Relaxed structures from a DFT study of an adlayer of NH2 on Si-terminated CoSi2(111)

They can include metastable forms and reference structures, such as a clean host or a free molecule. Learned potentials proposed many of the starting structures, and made any amorphous part.

A slab (Co36H26N13Si72), relaxed in rev-vdW-DF2 with the first 54 atoms held:
147
Lattice="11.3475 0 0 -5.6737 9.8272 0 0 0 27.5" pbc="T T F"
Si 0 2.184 6
Si 3.783 2.184 6
Si 7.565 2.184 6
Si -1.891 5.46 6
Si 1.891 5.46 6
Si 5.674 5.46 6
Si -3.782 8.735 6
Si 0 8.735 6
Si 3.783 8.735 6
Co 1.891 1.092 6.772
Co 5.674 1.092 6.772
Co 9.456 1.092 6.772
Co 0 4.368 6.772
Co 3.783 4.368 6.772
Co 7.565 4.368 6.772
Co -1.891 7.643 6.772
Co 1.891 7.643 6.772
Co 5.674 7.643 6.772
Si 0 0 7.544
Si 3.783 0 7.544
Si 7.565 0 7.544
Si -1.891 3.276 7.544
Si 1.891 3.276 7.544
Si 5.674 3.276 7.544
Si -3.783 6.552 7.544
Si 0 6.552 7.544
Si 3.783 6.552 7.544
Si 1.891 1.092 9.088
Si 5.674 1.092 9.088
Si 9.456 1.092 9.088
Si 0 4.368 9.088
Si 3.783 4.368 9.088
Si 7.565 4.368 9.088
Si -1.891 7.643 9.088
Si 1.891 7.643 9.088
Si 5.674 7.643 9.088
Co 0 0 9.861
Co 3.783 0 9.861
Co 7.565 0 9.861
Co -1.891 3.276 9.861
Co 1.891 3.276 9.861
Co 5.674 3.276 9.861
Co -3.783 6.552 9.861
Co 0 6.552 9.861
Co 3.783 6.552 9.861
Si 0 2.184 10.633
Si 3.783 2.184 10.633
Si 7.565 2.184 10.633
Si -1.891 5.46 10.633
Si 1.891 5.46 10.633
Si 5.674 5.46 10.633
Si -3.782 8.735 10.633
Si 0 8.735 10.633
Si 3.783 8.735 10.633
Si 3.793 0.003 12.18
Si 7.575 0.016 12.175
Si -1.86 3.249 12.178
Si 5.677 3.25 12.185
Si 1.919 3.255 12.186
Si -3.74 6.544 12.173
Si 0.004 6.537 12.174
Si 3.802 6.536 12.151
Si -5.635 9.824 12.175
Co 1.923 5.454 12.941
Co 5.67 5.462 12.918
Co 3.795 8.747 12.937
Co -0.01 8.751 12.934
Co 0.029 2.16 12.985
Co 3.791 2.167 12.963
Co 7.576 2.178 12.994
Co -1.867 5.441 13.015
Co -3.747 8.725 12.972
Si 1.885 7.654 13.514
Si 7.535 4.378 13.572
Si 5.679 7.647 13.556
Si 9.47 1.083 13.711
Si 0.047 4.355 13.665
Si 3.809 4.357 13.741
Si 1.921 1.073 13.784
Si 5.665 1.088 13.78
Si -1.863 7.659 13.756
Si 5.781 5.362 15.224
Si 0.14 2.054 15.305
Si 7.463 2.056 15.326
Si 3.751 2.196 15.28
Si 1.895 5.257 15.277
Si -1.74 5.657 15.322
Si -3.718 8.725 15.303
Si 0.075 8.695 15.26
Si 3.859 8.824 15.28
Co 2.001 7.533 15.705
Co 7.875 4.271 15.822
Co 5.718 7.581 15.764
Co 9.455 1.166 16.005
Co -0.096 4.213 15.967
Co 3.922 4.373 16.043
Co 5.596 1.042 16.127
Co -1.799 7.747 16.115
Co 2.036 1.003 16.173
Si 7.579 6.46 16.559
Si 1.908 9.649 16.641
Si 5.911 3.406 16.732
Si 0.226 6.441 16.695
Si 3.846 6.637 16.659
Si -5.602 9.736 16.724
Si 1.417 2.93 17.3
Si -1.827 3.775 17.389
N 2.882 3.949 17.729
N 9.311 2.033 17.848
Si 3.221 0.283 17.958
N 4.947 0.853 18.023
N -1.949 8.358 18.024
H 8.377 1.885 18.242
H 2.533 4.792 18.209
N 7.239 6.55 18.331
H 3.405 3.426 18.444
N 0.541 6.438 18.439
N 3.769 6.875 18.439
N 1.87 9.362 18.413
H 5.548 0.174 18.511
H 9.981 1.533 18.453
H 5.101 1.753 18.508
N 5.964 3.494 18.534
H -2.63 7.753 18.51
H -1.055 8.208 18.504
N 5.483 9.58 18.474
H 6.756 5.697 18.629
H 6.64 7.354 18.554
H 2.636 8.729 18.683
H 4.821 8.842 18.744
H 0.772 7.351 18.847
H 2.863 6.625 18.854
N 0.858 2.714 18.988
H 6.886 3.585 18.967
H 5.302 4.121 18.995
N -1.895 4.554 18.991
H -0.138 5.911 19.005
H 4.522 6.454 18.991
H 7.562 0.336 19.052
H -2.444 5.417 19.075
H -5.015 9.576 19.061
H 0.302 1.876 19.172
H 0.352 3.528 19.352
N 2.567 0.433 19.591
H 2.176 1.349 19.84
H -2.058 3.954 19.802
H 3.117 0.046 20.361

A slab (Co36H28N14Si72), relaxed in rev-vdW-DF2 with the first 54 atoms held:
150
Lattice="11.3475 0 0 -5.6737 9.8272 0 0 0 27.5" pbc="T T F"
Si 0 2.184 6
Si 3.783 2.184 6
Si 7.565 2.184 6
Si -1.891 5.46 6
Si 1.891 5.46 6
Si 5.674 5.46 6
Si -3.782 8.735 6
Si 0 8.735 6
Si 3.783 8.735 6
Co 1.891 1.092 6.772
Co 5.674 1.092 6.772
Co 9.456 1.092 6.772
Co 0 4.368 6.772
Co 3.783 4.368 6.772
Co 7.565 4.368 6.772
Co -1.891 7.643 6.772
Co 1.891 7.643 6.772
Co 5.674 7.643 6.772
Si 0 0 7.544
Si 3.783 0 7.544
Si 7.565 0 7.544
Si -1.891 3.276 7.544
Si 1.891 3.276 7.544
Si 5.674 3.276 7.544
Si -3.783 6.552 7.544
Si 0 6.552 7.544
Si 3.783 6.552 7.544
Si 1.891 1.092 9.088
Si 5.674 1.092 9.088
Si 9.456 1.092 9.088
Si 0 4.368 9.088
Si 3.783 4.368 9.088
Si 7.565 4.368 9.088
Si -1.891 7.643 9.088
Si 1.891 7.643 9.088
Si 5.674 7.643 9.088
Co 0 0 9.861
Co 3.783 0 9.861
Co 7.565 0 9.861
Co -1.891 3.276 9.861
Co 1.891 3.276 9.861
Co 5.674 3.276 9.861
Co -3.783 6.552 9.861
Co 0 6.552 9.861
Co 3.783 6.552 9.861
Si 0 2.184 10.633
Si 3.783 2.184 10.633
Si 7.565 2.184 10.633
Si -1.891 5.46 10.633
Si 1.891 5.46 10.633
Si 5.674 5.46 10.633
Si -3.782 8.735 10.633
Si 0 8.735 10.633
Si 3.783 8.735 10.633
Si 0.031 0.041 12.174
Si 1.938 3.24 12.191
Si 5.673 3.246 12.171
Si -1.833 3.275 12.182
Si -3.728 6.543 12.181
Si -0.005 6.509 12.198
Si 3.767 6.522 12.153
Si -1.898 9.804 12.197
Si 1.875 9.823 12.167
Co 7.589 2.177 12.884
Co 1.911 5.412 12.949
Co 5.656 5.447 12.946
Co -0.017 8.717 12.917
Co 3.765 8.751 12.868
Co 3.812 2.144 12.969
Co 0.043 2.208 13.011
Co -3.789 8.73 13.029
Co -1.879 5.428 13.104
Si 5.619 7.646 13.444
Si 7.526 4.336 13.558
Si 1.886 7.636 13.609
Si 9.475 1.091 13.678
Si 1.923 1.107 13.829
Si 5.732 1.07 13.761
Si 3.816 4.32 13.774
Si 0.063 4.366 13.846
Si -1.87 7.667 13.798
Si 7.67 2.228 15.183
Si 2.019 5.43 15.244
Si 3.848 8.784 15.173
Si 3.913 2.105 15.289
Si 0.048 2.257 15.339
Si 5.697 5.367 15.295
Si 0.098 8.733 15.259
Si -1.533 5.566 15.387
Si -3.609 8.853 15.351
Co 5.817 7.634 15.618
Co 7.831 4.468 15.771
Co 2.019 7.601 15.847
Co 9.476 1.079 15.948
Co 5.909 1.15 16.058
Co 3.827 4.267 16.119
Co -1.804 7.741 16.114
Co 1.992 1.193 16.189
Co 0.278 4.375 16.27
Si 3.959 6.706 16.626
Si 5.706 9.721 16.573
Si 6.01 3.365 16.703
Si 7.547 6.561 16.655
Si 1.998 9.64 16.76
Si -1.736 3.848 17.224
Si 0.725 6.441 17.302
Si -2.148 9.681 17.251
N 9.395 2.095 17.676
N 5.01 0.743 17.815
N -0.887 7.154 17.777
N 1.651 1.895 18.046
Si 1.416 3.669 18.048
N 3.17 4.094 18.045
H 8.469 1.985 18.102
H 4.833 1.613 18.335
H 10.066 1.675 18.34
H -1.416 6.408 18.281
H 5.615 0.161 18.416
H 0.786 1.431 18.368
N 7.174 6.478 18.403
N 4.17 6.924 18.376
N 5.58 9.611 18.359
N 5.971 3.453 18.506
H 3.307 5.014 18.478
H -0.736 7.893 18.473
H 3.806 3.473 18.567
H 4.92 8.853 18.599
N 1.969 9.514 18.569
H 2.332 1.598 18.757
H 6.149 4.426 18.802
H 5.016 6.496 18.766
H 6.778 7.329 18.804
H -4.861 9.415 18.813
N -1.906 4.624 18.855
H 3.33 6.728 18.943
H 2.759 8.935 18.88
N -2.725 9.269 18.922
H 6.659 2.859 18.977
H -3.405 6.111 18.976
N 1.4 6.487 19.005
H 7.682 0.549 19.124
H -2.965 8.288 19.064
H 1.431 7.489 19.244
H 8.624 4.264 19.361
H -1.068 4.41 19.427
H 0.729 6.062 19.654
H -2.139 9.575 19.702
N 0.886 3.813 19.773
H 0.77 2.912 20.243
H 1.475 4.4 20.364

A slab (Co36H28N14Si72), relaxed in rev-vdW-DF2 with the first 54 atoms held:
150
Lattice="11.3475 0 0 -5.6737 9.8272 0 0 0 27.5" pbc="T T F"
Si 0 2.184 6
Si 3.783 2.184 6
Si 7.565 2.184 6
Si -1.891 5.46 6
Si 1.891 5.46 6
Si 5.674 5.46 6
Si -3.782 8.735 6
Si 0 8.735 6
Si 3.783 8.735 6
Co 1.891 1.092 6.772
Co 5.674 1.092 6.772
Co 9.456 1.092 6.772
Co 0 4.368 6.772
Co 3.783 4.368 6.772
Co 7.565 4.368 6.772
Co -1.891 7.643 6.772
Co 1.891 7.643 6.772
Co 5.674 7.643 6.772
Si 0 0 7.544
Si 3.783 0 7.544
Si 7.565 0 7.544
Si -1.891 3.276 7.544
Si 1.891 3.276 7.544
Si 5.674 3.276 7.544
Si -3.783 6.552 7.544
Si 0 6.552 7.544
Si 3.783 6.552 7.544
Si 1.891 1.092 9.088
Si 5.674 1.092 9.088
Si 9.456 1.092 9.088
Si 0 4.368 9.088
Si 3.783 4.368 9.088
Si 7.565 4.368 9.088
Si -1.891 7.643 9.088
Si 1.891 7.643 9.088
Si 5.674 7.643 9.088
Co 0 0 9.861
Co 3.783 0 9.861
Co 7.565 0 9.861
Co -1.891 3.276 9.861
Co 1.891 3.276 9.861
Co 5.674 3.276 9.861
Co -3.783 6.552 9.861
Co 0 6.552 9.861
Co 3.783 6.552 9.861
Si 0 2.184 10.633
Si 3.783 2.184 10.633
Si 7.565 2.184 10.633
Si -1.891 5.46 10.633
Si 1.891 5.46 10.633
Si 5.674 5.46 10.633
Si -3.782 8.735 10.633
Si 0 8.735 10.633
Si 3.783 8.735 10.633
Si 0.019 0.041 12.17
Si 7.548 0.018 12.167
Si 1.935 3.224 12.202
Si -1.828 3.281 12.184
Si 5.676 3.27 12.186
Si -3.737 6.542 12.178
Si 0.021 6.526 12.181
Si 3.766 6.514 12.162
Si -1.89 9.807 12.19
Co 7.594 2.21 12.873
Co -0.007 8.729 12.918
Co 3.758 8.754 12.873
Co 3.828 2.127 12.992
Co 0.033 2.184 13.009
Co 1.907 5.403 12.966
Co -1.85 5.462 13.001
Co 5.659 5.463 13.005
Co -3.78 8.738 12.985
Si 5.637 7.68 13.432
Si 7.582 4.374 13.622
Si 1.881 7.631 13.617
Si 9.451 1.09 13.712
Si 1.91 1.091 13.815
Si 5.758 1.071 13.774
Si 0.017 4.348 13.827
Si 3.798 4.291 13.784
Si -1.883 7.669 13.78
Si 7.661 2.323 15.149
Si 3.718 8.703 15.161
Si 3.947 2.01 15.34
Si -0.09 2.198 15.342
Si 1.929 5.311 15.258
Si -1.704 5.5 15.322
Si 0.029 8.703 15.251
Si -3.71 8.798 15.322
Si 5.585 5.312 15.352
Co 5.688 7.583 15.599
Co 7.651 4.473 15.877
Co 1.877 7.489 15.865
Co 9.284 0.994 16.004
Co 6.039 1.083 16.071
Co 3.728 4.166 16.124
Co -1.891 7.706 16.094
Co 1.936 1.141 16.152
Co 0.12 4.334 16.239
Si 5.57 9.686 16.531
Si 3.818 6.573 16.59
Si 7.486 6.589 16.679
Si 5.865 3.309 16.752
Si 2.023 9.433 16.895
Si -1.908 3.836 17.23
Si -2.163 9.67 17.217
Si 0.583 6.404 17.35
N 9.278 2.067 17.712
N 5.085 0.584 17.779
N -1.04 7.072 17.795
N 1.562 1.845 18.004
Si 1.254 3.611 18.018
N 3.024 4.02 18.033
H 8.371 1.947 18.178
H 4.97 1.44 18.348
H -1.572 6.292 18.257
N 5.462 9.501 18.32
H 0.783 1.257 18.365
H 9.991 1.796 18.403
N 4.096 6.638 18.36
N 7.149 6.768 18.434
H -0.022 9.775 18.359
H 3.284 4.933 18.453
H -0.979 7.796 18.52
H 2.329 1.618 18.649
H 3.57 3.325 18.558
N 5.769 3.321 18.568
H 5.107 6.695 18.566
H 5.905 8.613 18.597
H 4.475 9.434 18.603
N 2.127 9.302 18.659
H 3.654 7.476 18.756
N -2.007 4.595 18.863
H 7.159 5.865 18.912
H -3.505 7.369 18.9
N -2.702 9.34 18.916
H 6.639 3.048 19.033
H 5.471 4.217 18.968
N 1.171 6.547 19.056
H 1.721 8.447 19.08
H -3.693 9.359 19.16
H 7.806 0.266 19.305
H 8.45 4.457 19.347
H 2.105 6.239 19.33
H -1.247 4.224 19.458
N 0.698 3.646 19.731
H -2.163 9.755 19.678
H 0.479 6.301 19.768
H 0.943 2.81 20.264
H 0.912 4.462 20.3

A slab (Co36H28N14Si72), relaxed in rev-vdW-DF2 with the first 54 atoms held:
150
Lattice="11.3475 0 0 -5.6737 9.8272 0 0 0 27.5" pbc="T T F"
Si 0 2.184 6
Si 3.783 2.184 6
Si 7.565 2.184 6
Si -1.891 5.46 6
Si 1.891 5.46 6
Si 5.674 5.46 6
Si -3.782 8.735 6
Si 0 8.735 6
Si 3.783 8.735 6
Co 1.891 1.092 6.772
Co 5.674 1.092 6.772
Co 9.456 1.092 6.772
Co 0 4.368 6.772
Co 3.783 4.368 6.772
Co 7.565 4.368 6.772
Co -1.891 7.643 6.772
Co 1.891 7.643 6.772
Co 5.674 7.643 6.772
Si 0 0 7.544
Si 3.783 0 7.544
Si 7.565 0 7.544
Si -1.891 3.276 7.544
Si 1.891 3.276 7.544
Si 5.674 3.276 7.544
Si -3.783 6.552 7.544
Si 0 6.552 7.544
Si 3.783 6.552 7.544
Si 1.891 1.092 9.088
Si 5.674 1.092 9.088
Si 9.456 1.092 9.088
Si 0 4.368 9.088
Si 3.783 4.368 9.088
Si 7.565 4.368 9.088
Si -1.891 7.643 9.088
Si 1.891 7.643 9.088
Si 5.674 7.643 9.088
Co 0 0 9.861
Co 3.783 0 9.861
Co 7.565 0 9.861
Co -1.891 3.276 9.861
Co 1.891 3.276 9.861
Co 5.674 3.276 9.861
Co -3.783 6.552 9.861
Co 0 6.552 9.861
Co 3.783 6.552 9.861
Si 0 2.184 10.633
Si 3.783 2.184 10.633
Si 7.565 2.184 10.633
Si -1.891 5.46 10.633
Si 1.891 5.46 10.633
Si 5.674 5.46 10.633
Si -3.782 8.735 10.633
Si 0 8.735 10.633
Si 3.783 8.735 10.633
Si 0.033 0.043 12.162
Si 7.543 0.03 12.158
Si -1.837 3.267 12.18
Si 1.927 3.269 12.21
Si 5.667 3.29 12.192
Si -3.734 6.529 12.182
Si 0.021 6.514 12.182
Si 3.776 6.514 12.161
Si -1.885 9.823 12.184
Co 3.769 8.774 12.844
Co 7.575 2.212 12.883
Co -0.018 8.729 12.907
Co 3.808 2.146 12.985
Co 0.032 2.181 12.996
Co -1.839 5.435 13.014
Co -3.762 8.74 12.95
Co 1.919 5.451 13.068
Co 5.659 5.484 13.056
Si 5.644 7.714 13.435
Si 1.892 7.695 13.545
Si 7.582 4.364 13.638
Si 9.45 1.085 13.699
Si -1.887 7.645 13.746
Si 1.905 1.078 13.807
Si 5.731 1.062 13.762
Si 0.033 4.32 13.842
Si 3.812 4.282 13.822
Si 3.73 8.642 15.138
Si 7.63 2.233 15.163
Si 0.006 8.644 15.231
Si 3.9 1.968 15.328
Si -0.096 2.113 15.33
Si 1.949 5.165 15.343
Si -1.687 5.406 15.335
Si -3.729 8.727 15.276
Si 5.618 5.229 15.396
Co 5.674 7.487 15.604
Co 1.887 7.381 15.76
Co 7.692 4.389 15.89
Co 9.288 0.915 15.974
Co 1.907 1.046 16.146
Co 5.961 1.023 16.061
Co -1.912 7.618 16.05
Co 3.779 4.106 16.176
Co 0.124 4.209 16.268
Si 5.577 9.588 16.541
Si 3.834 6.545 16.617
Si 7.471 6.553 16.672
Si 5.898 3.225 16.783
Si 1.93 9.368 16.769
Si -2.206 9.559 17.212
Si -1.873 3.722 17.259
Si 0.577 6.265 17.258
N 9.24 1.96 17.7
N -1.016 7.01 17.72
N 5.004 0.542 17.771
N 1.533 1.728 18.003
Si 1.283 3.491 18.034
H 8.312 1.846 18.119
N 3.05 3.904 18.069
H -1.528 6.256 18.229
H 0.667 1.245 18.311
H 4.871 1.396 18.337
N 5.413 9.526 18.328
H 9.92 1.554 18.362
N 3.975 6.804 18.361
H -0.887 7.747 18.423
H -0.093 9.742 18.355
H 3.216 4.798 18.543
N 7.221 6.595 18.457
H 4.593 8.952 18.55
H 3.599 3.209 18.591
N 5.809 3.208 18.6
N 1.885 9.222 18.566
H 2.209 1.38 18.699
H 6.431 5.98 18.674
H 4.875 6.883 18.83
H -5.128 9.089 18.79
N -2.001 4.501 18.891
H -3.323 6.143 18.918
H 2.605 8.551 18.862
N -2.773 9.193 18.866
H 5.541 4.102 19.022
N 1.244 6.278 18.964
H 3.179 6.551 18.965
H -3.339 8.345 19
H 7.702 0.253 19.108
H 6.659 2.89 19.075
H 1.233 7.266 19.252
H 8.5 4.221 19.397
H -1.181 4.244 19.47
H 0.58 5.8 19.584
H -2.14 9.335 19.653
N 0.757 3.61 19.766
H 0.638 2.696 20.209
H 1.358 4.171 20.371

A slab (Co36H28N14Si72), relaxed in rev-vdW-DF2 with the first 54 atoms held:
150
Lattice="11.3475 0 0 -5.6737 9.8272 0 0 0 27.5" pbc="T T F"
Si 0 2.184 6
Si 3.783 2.184 6
Si 7.565 2.184 6
Si -1.891 5.46 6
Si 1.891 5.46 6
Si 5.674 5.46 6
Si -3.782 8.735 6
Si 0 8.735 6
Si 3.783 8.735 6
Co 1.891 1.092 6.772
Co 5.674 1.092 6.772
Co 9.456 1.092 6.772
Co 0 4.368 6.772
Co 3.783 4.368 6.772
Co 7.565 4.368 6.772
Co -1.891 7.643 6.772
Co 1.891 7.643 6.772
Co 5.674 7.643 6.772
Si 0 0 7.544
Si 3.783 0 7.544
Si 7.565 0 7.544
Si -1.891 3.276 7.544
Si 1.891 3.276 7.544
Si 5.674 3.276 7.544
Si -3.783 6.552 7.544
Si 0 6.552 7.544
Si 3.783 6.552 7.544
Si 1.891 1.092 9.088
Si 5.674 1.092 9.088
Si 9.456 1.092 9.088
Si 0 4.368 9.088
Si 3.783 4.368 9.088
Si 7.565 4.368 9.088
Si -1.891 7.643 9.088
Si 1.891 7.643 9.088
Si 5.674 7.643 9.088
Co 0 0 9.861
Co 3.783 0 9.861
Co 7.565 0 9.861
Co -1.891 3.276 9.861
Co 1.891 3.276 9.861
Co 5.674 3.276 9.861
Co -3.783 6.552 9.861
Co 0 6.552 9.861
Co 3.783 6.552 9.861
Si 0 2.184 10.633
Si 3.783 2.184 10.633
Si 7.565 2.184 10.633
Si -1.891 5.46 10.633
Si 1.891 5.46 10.633
Si 5.674 5.46 10.633
Si -3.782 8.735 10.633
Si 0 8.735 10.633
Si 3.783 8.735 10.633
Si 0.007 0.026 12.196
Si -1.855 3.262 12.161
Si 1.903 3.25 12.182
Si 5.681 3.253 12.167
Si 0.043 6.544 12.18
Si 3.758 6.534 12.182
Si -3.754 6.584 12.163
Si -1.866 9.823 12.182
Si 1.916 9.813 12.199
Co 3.805 2.171 12.945
Co -1.838 5.465 12.942
Co 5.662 5.476 12.896
Co -3.771 8.766 12.924
Co -0.002 2.213 13.017
Co 7.598 2.179 12.992
Co 1.884 5.414 12.981
Co 0.01 8.717 12.956
Co 3.805 8.714 12.955
Si 7.559 4.41 13.464
Si 1.897 1.115 13.745
Si 5.677 1.069 13.743
Si 3.802 4.355 13.728
Si -1.897 7.647 13.715
Si 1.897 7.619 13.73
Si 5.708 7.633 13.708
Si 9.493 1.055 13.768
Si 0.022 4.362 13.813
Si 3.814 2.179 15.238
Si 5.743 5.364 15.178
Si -1.796 5.484 15.202
Si -3.795 8.815 15.182
Si 7.561 1.97 15.27
Si -0.01 2.234 15.344
Si 1.897 5.332 15.28
Si -0.005 8.669 15.265
Si 3.841 8.661 15.254
Co 7.69 4.19 15.655
Co 3.892 4.356 16.049
Co -1.992 7.615 16.039
Co 1.915 7.591 16.023
Co 5.844 7.564 16.026
Co 9.466 0.941 16.089
Co 5.692 0.997 16.069
Co 1.905 1.143 16.063
Co 0.058 4.429 16.326
Si 5.848 3.256 16.594
Si 7.637 6.224 16.604
Si 3.677 0.005 16.711
Si 9.398 3.314 16.722
Si 3.868 6.482 16.65
Si 5.703 9.736 16.701
Si -0.046 6.676 16.779
Si 1.868 9.724 16.772
N 2.555 6.916 17.822
N 5.143 6.988 17.823
N -2.499 8.48 17.829
N 4.822 0.728 17.902
N 9.406 1.913 17.856
Si 1.536 3.673 17.864
N -1.244 4.467 17.905
N 1.86 1.912 17.959
N 3.289 4.13 17.973
H -1.739 5.354 18.006
H -3.502 8.407 18.005
H 1.831 6.309 18.219
H 5.828 6.356 18.274
H 1.088 1.407 18.436
H 4.841 1.65 18.358
H 8.574 1.717 18.413
N 5.912 3.254 18.429
N 7.566 5.902 18.408
H 5.278 0.046 18.513
H 2.706 1.69 18.498
H 10.229 1.852 18.464
H 3.876 3.44 18.46
H 3.399 4.991 18.52
H 2.745 7.621 18.533
H 4.931 7.758 18.459
N 5.673 9.798 18.548
N 0.011 6.925 18.588
H -1.94 8.237 18.65
N 1.756 9.668 18.611
H 7.846 4.96 18.675
H 6.782 2.829 18.766
H -0.826 4.154 18.792
H 5.904 4.209 18.805
H 0.4 7.833 18.874
H 4.763 9.751 19.008
H 6.999 0.641 19.083
H -3.395 6.579 19.07
H -5.008 9.229 19.078
H 2.623 9.464 19.118
H -0.797 6.682 19.161
N 0.945 3.947 19.545
H 0.808 4.933 19.791
H 1.48 3.487 20.287

A slab (Co36H30N15Si72), relaxed in rev-vdW-DF2 with the first 54 atoms held:
153
Lattice="11.3475 0 0 -5.6737 9.8272 0 0 0 27.5" pbc="T T F"
Si 0 2.184 6
Si 3.783 2.184 6
Si 7.565 2.184 6
Si -1.891 5.46 6
Si 1.891 5.46 6
Si 5.674 5.46 6
Si -3.782 8.735 6
Si 0 8.735 6
Si 3.783 8.735 6
Co 1.891 1.092 6.772
Co 5.674 1.092 6.772
Co 9.456 1.092 6.772
Co 0 4.368 6.772
Co 3.783 4.368 6.772
Co 7.565 4.368 6.772
Co -1.891 7.643 6.772
Co 1.891 7.643 6.772
Co 5.674 7.643 6.772
Si 0 0 7.544
Si 3.783 0 7.544
Si 7.565 0 7.544
Si -1.891 3.276 7.544
Si 1.891 3.276 7.544
Si 5.674 3.276 7.544
Si -3.783 6.552 7.544
Si 0 6.552 7.544
Si 3.783 6.552 7.544
Si 1.891 1.092 9.088
Si 5.674 1.092 9.088
Si 9.456 1.092 9.088
Si 0 4.368 9.088
Si 3.783 4.368 9.088
Si 7.565 4.368 9.088
Si -1.891 7.643 9.088
Si 1.891 7.643 9.088
Si 5.674 7.643 9.088
Co 0 0 9.861
Co 3.783 0 9.861
Co 7.565 0 9.861
Co -1.891 3.276 9.861
Co 1.891 3.276 9.861
Co 5.674 3.276 9.861
Co -3.783 6.552 9.861
Co 0 6.552 9.861
Co 3.783 6.552 9.861
Si 0 2.184 10.633
Si 3.783 2.184 10.633
Si 7.565 2.184 10.633
Si -1.891 5.46 10.633
Si 1.891 5.46 10.633
Si 5.674 5.46 10.633
Si -3.782 8.735 10.633
Si 0 8.735 10.633
Si 3.783 8.735 10.633
Si 0.061 0.004 12.172
Si 3.772 0.001 12.174
Si 7.595 0.022 12.158
Si -1.848 3.232 12.177
Si 5.64 3.221 12.191
Si 1.915 3.285 12.191
Si 0.014 6.521 12.169
Si 3.804 6.523 12.163
Si -3.751 6.588 12.187
Co -1.854 5.428 12.949
Co 5.663 5.456 12.898
Co -0.015 8.749 12.894
Co 3.849 8.739 12.892
Co 3.741 2.143 13.039
Co 0.042 2.171 12.976
Co 7.567 2.168 12.973
Co -3.763 8.778 13.038
Co 1.921 5.473 13.05
Si 1.904 7.716 13.444
Si 7.542 4.39 13.491
Si 9.497 1.064 13.702
Si -1.883 7.628 13.722
Si 5.708 7.614 13.723
Si 5.646 1.059 13.785
Si 0.024 4.332 13.775
Si 3.834 4.327 13.776
Si 1.879 1.094 13.883
Si 7.534 1.923 15.244
Si 5.769 5.325 15.203
Si -1.745 5.463 15.25
Si 0.024 8.63 15.204
Si 3.854 8.64 15.187
Si 0.032 2.139 15.281
Si 3.726 2.039 15.387
Si 1.981 5.147 15.35
Si -3.742 8.757 15.371
Co 1.956 7.419 15.595
Co 7.766 4.185 15.697
Co 9.45 0.916 15.979
Co 5.704 7.462 16.014
Co -1.844 7.558 16.023
Co 5.671 0.932 16.126
Co 4.01 4.25 16.098
Co -0.018 4.252 16.132
Co 1.947 1.083 16.554
Si 7.58 6.289 16.574
Si 0.162 6.508 16.624
Si 3.732 6.489 16.629
Si 1.915 9.468 16.607
Si 5.985 3.186 16.65
Si 5.636 9.798 16.754
Si -1.977 3.624 17.155
N 9.069 1.909 17.712
N 5.68 8.382 17.843
H 8.06 1.824 17.867
N 0.859 3.97 17.91
N -1.957 8.134 17.895
Si 3.281 0.032 18.016
N 4.976 0.654 18.044
N 3.534 3.835 17.996
N 0.511 1.17 18.096
Si 2.141 2.725 18.066
H -0.122 1.961 18.197
H 1.253 4.88 18.192
N 7.43 6.222 18.382
N 0.506 6.689 18.398
N 3.512 6.718 18.418
H -2.672 7.551 18.378
H -1.069 7.944 18.374
H 4.822 8.174 18.37
N 1.923 9.238 18.411
H 5.619 0.013 18.534
H 5.031 1.549 18.545
N 6.122 3.241 18.494
H 4.373 3.462 18.482
H 3.311 4.708 18.486
H 6.494 8.354 18.468
H 9.529 1.536 18.55
H 0.103 3.848 18.606
H 6.479 6.358 18.722
H 2.549 6.562 18.749
H 0.841 7.629 18.666
H 2.686 8.597 18.675
H 6.397 4.188 18.77
H 7.852 5.39 18.795
H 6.788 2.603 18.934
N -1.782 4.195 18.883
H 7.669 0.241 19.005
H 0.753 0.713 18.987
H -1.659 5.184 19.099
H -0.099 6.296 19.123
H 4.191 6.321 19.076
H 8.996 3.758 19.613
N -3.071 9.664 19.656
N 2.16 2.567 19.872
H 2.561 0.694 20.218
H -2.718 8.873 20.196
H 2.722 3.282 20.334
H 1.261 2.515 20.356
